Relaxed structures: F-43m GaP(110) on R3c BiAlO3(11-20)

2 cells of GaP(110) on 1 of BiAlO3(11-20), with [001] along [1-10-1]; the film is strained by −0.5% and −1.5% in the plane and +0.7% along its normal. The learned potential PET-MAD placed the film on the substrate, for up to three pairs of terminations. DFT then relaxed up to 6 Å on each side of the interface, with the rest of the substrate held and the rest of the film rigid, and the same atoms of each slab alone.

The interface (14 Al, 14 Bi, 20 Ga, 42 O and 20 P atoms), relaxed in r2SCAN+rVV10:
110
Lattice="5.3878 0 0 0.0728 7.5934 0 0 0 51.2" pbc="T T F"
O 2.088 2.393 6.767
O 1.519 5.845 6.947
O 3.318 0.109 7.622
Bi 0.89 3.89 7.556
Bi 0.171 0.002 8.005
Al 3.016 1.836 8.152
Al 2.897 6.042 8.202
O 2.832 4.226 8.468
O 4.528 1.928 9.146
O 4.516 6.167 9.27
O 1.822 1.906 9.52
O 1.698 6.447 9.475
O 0.555 4.067 10.464
Al 0.255 2.152 10.636
Al 0.34 5.932 10.72
Bi 2.764 3.925 10.769
Bi 2.682 0.223 10.905
O 0.401 0.295 11.071
O 4.4 2.397 12.012
O 1.914 5.855 11.959
O 1.726 2.326 12.112
O 4.619 5.865 12.239
O 3.153 0.262 13.213
Bi 0.063 0.044 13.427
Al 3.023 2.116 13.427
Bi 0.099 3.841 13.427
Al 3.06 5.913 13.427
O 3.189 4.058 13.641
O 4.582 2.068 14.616
O 1.712 6.168 14.7
O 4.406 6.168 14.83
O 1.888 2.068 14.914
O 0.495 4.058 15.889
Bi 2.757 0.044 16.103
Al 0.329 2.116 16.103
Bi 2.793 3.841 16.103
Al 0.366 5.913 16.103
O 0.459 0.262 16.317
O 1.925 5.865 17.291
O 4.37 2.372 17.376
O 1.676 2.372 17.505
O 4.619 5.865 17.59
O 3.153 0.262 18.564
Bi 0.063 0.044 18.778
Al 3.023 2.116 18.778
Bi 0.099 3.841 18.778
Al 3.06 5.913 18.778
O 3.189 4.058 18.992
O 1.654 6.148 19.965
O 1.742 2.089 20.102
O 4.468 2.105 20.111
O 4.385 6.132 20.235
O 0.503 4.062 21.332
Bi 2.725 0.188 21.36
Bi 2.774 3.934 21.366
Al 0.359 2.115 21.499
Al 0.38 5.951 21.495
O 0.468 0.25 21.616
O 2.038 5.896 22.456
O 1.936 2.212 22.555
O 4.773 2.163 23.198
O 4.854 5.907 23.231
O 3.264 0.229 23.85
Al 3.035 2.139 23.923
Al 3.08 5.908 23.892
O 3.327 4.038 23.975
Bi 0.243 0.214 24.314
Bi 0.257 4.003 24.41
O 1.884 2.12 25.317
O 1.909 5.96 25.279
P 4.278 0.214 26.778
P 4.297 4.016 26.82
Ga 2.886 2.112 26.894
Ga 2.911 5.935 26.866
Ga 0.171 0.221 28.74
P 1.548 2.111 28.794
Ga 0.214 4.023 28.759
P 1.59 5.913 28.783
P 4.242 0.215 30.692
Ga 2.902 2.12 30.707
P 4.276 4.013 30.699
Ga 2.938 5.92 30.704
Ga 0.185 0.223 32.632
P 1.563 2.113 32.632
Ga 0.222 4.02 32.632
P 1.6 5.91 32.632
P 4.239 0.215 34.566
Ga 2.897 2.122 34.566
P 4.275 4.012 34.566
Ga 2.934 5.918 34.566
Ga 0.185 0.223 36.5
P 1.563 2.113 36.5
Ga 0.222 4.02 36.5
P 1.6 5.91 36.5
P 4.239 0.215 38.434
Ga 2.897 2.122 38.434
P 4.275 4.012 38.434
Ga 2.934 5.918 38.434
Ga 0.202 0.223 40.339
Ga 0.239 4.02 40.339
P 1.588 2.114 40.382
P 1.624 5.911 40.382
P 4.241 0.216 42.275
P 4.277 4.013 42.275
Ga 2.895 2.122 42.372
Ga 2.931 5.918 42.372
Ga 0.567 0.227 43.833
Ga 0.603 4.023 43.833
P 1.731 2.117 44.445
P 1.767 5.914 44.445

The strained slab of F-43m GaP(110) alone (20 Ga and 20 P atoms), relaxed in r2SCAN+rVV10:
40
Lattice="5.3878 0 0 0.0728 7.5934 0 0 0 32" pbc="T T F"
P 4.421 0.211 7.074
P 4.458 4.007 7.074
Ga 3.299 2.118 7.698
Ga 3.335 5.915 7.697
Ga 0.192 0.221 9.145
Ga 0.228 4.018 9.145
P 1.577 2.111 9.243
P 1.613 5.908 9.243
P 4.279 0.214 11.14
P 4.315 4.011 11.14
Ga 2.928 2.12 11.183
Ga 2.964 5.917 11.183
Ga 0.202 0.221 13.095
P 1.58 2.111 13.095
Ga 0.238 4.018 13.095
P 1.616 5.908 13.095
P 4.256 0.213 15.029
Ga 2.914 2.119 15.029
P 4.292 4.009 15.029
Ga 2.95 5.916 15.029
Ga 0.202 0.221 16.963
P 1.58 2.111 16.963
Ga 0.238 4.018 16.963
P 1.616 5.908 16.963
P 4.256 0.213 18.897
Ga 2.914 2.119 18.897
P 4.292 4.009 18.897
Ga 2.95 5.916 18.897
Ga 0.219 0.221 20.802
P 1.604 2.111 20.845
Ga 0.255 4.018 20.802
P 1.641 5.908 20.845
P 4.257 0.214 22.738
P 4.294 4.011 22.738
Ga 2.911 2.119 22.836
Ga 2.948 5.916 22.836
Ga 0.583 0.224 24.296
Ga 0.62 4.021 24.296
P 1.748 2.114 24.908
P 1.784 5.911 24.908

The interface (14 Al, 14 Bi, 20 Ga, 42 O and 20 P atoms), relaxed in r2SCAN+rVV10:
110
Lattice="5.3878 0 0 0.0728 7.5934 0 0 0 51.2" pbc="T T F"
O 4.176 2.322 6.71
O 4.414 5.783 6.873
Bi 5.238 3.905 7.607
Bi 5.234 0.099 7.784
O 3.051 0.223 7.772
Al 3.12 2.039 8.172
Al 3.126 5.962 8.211
O 3.176 4.07 8.317
O 1.669 6.189 9.229
O 4.565 1.868 9.251
O 1.837 2.037 9.427
O 4.433 6.305 9.436
O 0.485 4.061 10.438
Al 0.309 2.127 10.647
Bi 2.72 0.138 10.74
Bi 2.724 3.9 10.736
Al 0.368 5.93 10.652
O 0.496 0.266 10.984
O 1.932 5.84 11.859
O 4.388 2.368 11.971
O 1.702 2.361 12.056
O 4.619 5.865 12.166
O 3.153 0.262 13.141
Bi 0.063 0.044 13.355
Al 3.023 2.116 13.355
Bi 0.099 3.841 13.355
Al 3.06 5.913 13.355
O 3.189 4.058 13.569
O 4.582 2.068 14.543
O 1.712 6.168 14.628
O 1.888 2.068 14.842
O 4.406 6.168 14.757
O 0.495 4.058 15.816
Bi 2.757 0.044 16.03
Al 0.329 2.116 16.03
Bi 2.793 3.841 16.03
Al 0.366 5.913 16.03
O 0.459 0.262 16.244
O 1.925 5.865 17.219
O 4.37 2.372 17.303
O 1.676 2.372 17.433
O 4.619 5.865 17.517
O 3.153 0.262 18.492
Bi 0.063 0.044 18.706
Al 3.023 2.116 18.706
Bi 0.099 3.841 18.706
Al 3.06 5.913 18.706
O 3.189 4.058 18.92
O 4.599 2.057 19.877
O 1.774 6.088 20.035
O 4.447 6.157 20.07
O 1.91 2.079 20.214
O 0.477 4.055 21.168
Bi 2.712 3.972 21.326
Bi 2.694 0.137 21.376
Al 0.316 2.09 21.394
Al 0.343 5.975 21.393
O 0.508 0.258 21.503
O 1.817 5.792 22.645
O 4.406 2.314 22.668
O 1.612 2.398 22.823
O 4.597 5.812 22.815
O 2.894 0.252 23.778
Al 3.058 2.137 23.843
Al 3.138 5.941 23.854
Bi 5.4 4.002 23.966
O 3.179 4.061 24.137
Bi 5.306 0.227 24.732
O 4.091 1.962 25.391
O 4.119 6.15 25.433
P 1.61 4.074 26.734
P 1.573 0.276 26.919
Ga 2.978 2.194 26.974
Ga 3.008 5.936 26.994
P 4.369 2.188 28.846
Ga 0.408 4.061 28.756
Ga 0.293 0.267 28.871
P 4.408 5.953 28.856
P 1.66 0.274 30.776
Ga 3.025 2.179 30.774
P 1.671 4.071 30.754
Ga 3.062 5.947 30.777
Ga 0.318 0.266 32.703
P 4.364 2.173 32.703
Ga 0.355 4.063 32.703
P 4.401 5.969 32.703
P 1.652 0.274 34.637
Ga 3.03 2.164 34.637
P 1.689 4.071 34.637
Ga 3.067 5.961 34.637
Ga 0.318 0.266 36.571
P 4.364 2.173 36.571
Ga 0.355 4.063 36.571
P 4.401 5.969 36.571
P 1.652 0.274 38.505
Ga 3.03 2.164 38.505
P 1.689 4.071 38.505
Ga 3.067 5.961 38.505
Ga 0.301 0.266 40.41
Ga 0.338 4.063 40.41
P 4.34 2.172 40.453
P 4.377 5.969 40.453
P 1.651 0.273 42.346
P 1.687 4.069 42.346
Ga 3.033 2.164 42.444
Ga 3.069 5.961 42.444
Ga 5.325 0.263 43.904
Ga 5.361 4.059 43.904
P 4.197 2.169 44.517
P 4.233 5.966 44.517

The interface (14 Al, 14 Bi, 20 Ga, 42 O and 20 P atoms), relaxed in r2SCAN+rVV10:
110
Lattice="5.3878 0 0 0.0728 7.5934 0 0 0 51.2" pbc="T T F"
O 4.513 5.861 6.741
O 1.227 2.212 6.896
Bi 5.332 0.047 7.642
O 3.182 0.384 7.613
Al 2.711 2.104 7.935
Bi 0.197 3.829 7.861
O 3.005 3.985 7.956
Al 3.206 5.832 7.981
O 4.566 2.132 8.975
O 1.723 6.189 9.021
O 4.385 6.183 9.339
O 1.884 2.035 9.522
O 0.515 4.073 10.288
Bi 2.764 0.033 10.535
Al 0.294 2.102 10.526
Al 0.363 5.932 10.537
Bi 2.787 3.825 10.606
O 0.445 0.254 10.785
O 1.926 5.852 11.715
O 4.35 2.374 11.804
O 1.647 2.416 12.002
O 4.619 5.865 12.041
O 3.153 0.262 13.016
Bi 0.063 0.044 13.23
Al 3.023 2.116 13.23
Bi 0.099 3.841 13.23
Al 3.06 5.913 13.23
O 3.189 4.058 13.444
O 4.582 2.068 14.418
O 1.712 6.168 14.503
O 4.406 6.168 14.632
O 1.888 2.068 14.717
O 0.495 4.058 15.691
Bi 2.757 0.044 15.905
Al 0.329 2.116 15.905
Bi 2.793 3.841 15.905
Al 0.366 5.913 15.905
O 0.459 0.262 16.119
O 1.925 5.865 17.094
O 4.37 2.372 17.178
O 1.676 2.372 17.308
O 4.619 5.865 17.392
O 3.153 0.262 18.367
Bi 0.063 0.044 18.581
Al 3.023 2.116 18.581
Bi 0.099 3.841 18.581
Al 3.06 5.913 18.581
O 3.189 4.058 18.795
O 4.58 2.068 19.781
O 1.708 6.192 19.835
O 1.867 2.034 20.034
O 4.409 6.156 20.01
O 0.529 4.05 21.052
Bi 2.736 0.135 21.165
Al 0.358 2.159 21.253
Bi 2.75 3.901 21.335
Al 0.339 5.893 21.309
O 0.481 0.251 21.463
O 1.915 5.881 22.364
O 4.51 2.091 22.572
O 1.809 2.226 22.596
O 4.65 5.99 22.866
Bi 0.012 0.312 23.696
Al 3.184 2.233 23.773
Al 2.997 5.893 23.767
O 3.165 0.223 23.855
O 3.171 4.071 23.937
Bi 0.137 3.979 24.999
O 4.345 2 25.245
O 1.79 6.178 25.254
P 2.439 6.67 26.678
Ga 3.405 1.277 26.756
P 2.013 3.138 26.889
Ga 3.758 4.761 26.985
Ga 0.934 6.778 28.626
P 4.841 1.085 28.672
Ga 0.853 2.972 28.871
P 4.958 4.897 28.933
Ga 3.576 1.055 30.682
P 2.234 2.964 30.745
P 2.201 6.817 30.653
Ga 3.537 4.914 30.76
P 4.878 1.091 32.645
Ga 0.868 2.981 32.645
P 4.915 4.888 32.645
Ga 0.905 6.778 32.645
Ga 3.544 1.083 34.578
P 2.203 2.989 34.579
Ga 3.581 4.879 34.578
P 2.239 6.786 34.579
P 4.878 1.091 36.513
Ga 0.868 2.981 36.512
P 4.915 4.888 36.513
Ga 0.905 6.778 36.512
Ga 3.544 1.083 38.446
P 2.203 2.989 38.447
Ga 3.581 4.879 38.446
P 2.239 6.786 38.447
P 4.854 1.09 40.394
Ga 0.851 2.981 40.352
P 4.89 4.887 40.394
Ga 0.888 6.778 40.352
P 2.201 2.988 42.287
P 2.237 6.785 42.287
Ga 3.547 1.083 42.385
Ga 3.583 4.879 42.385
Ga 0.487 2.978 43.845
Ga 0.524 6.774 43.845
P 4.711 1.087 44.458
P 4.747 4.884 44.458
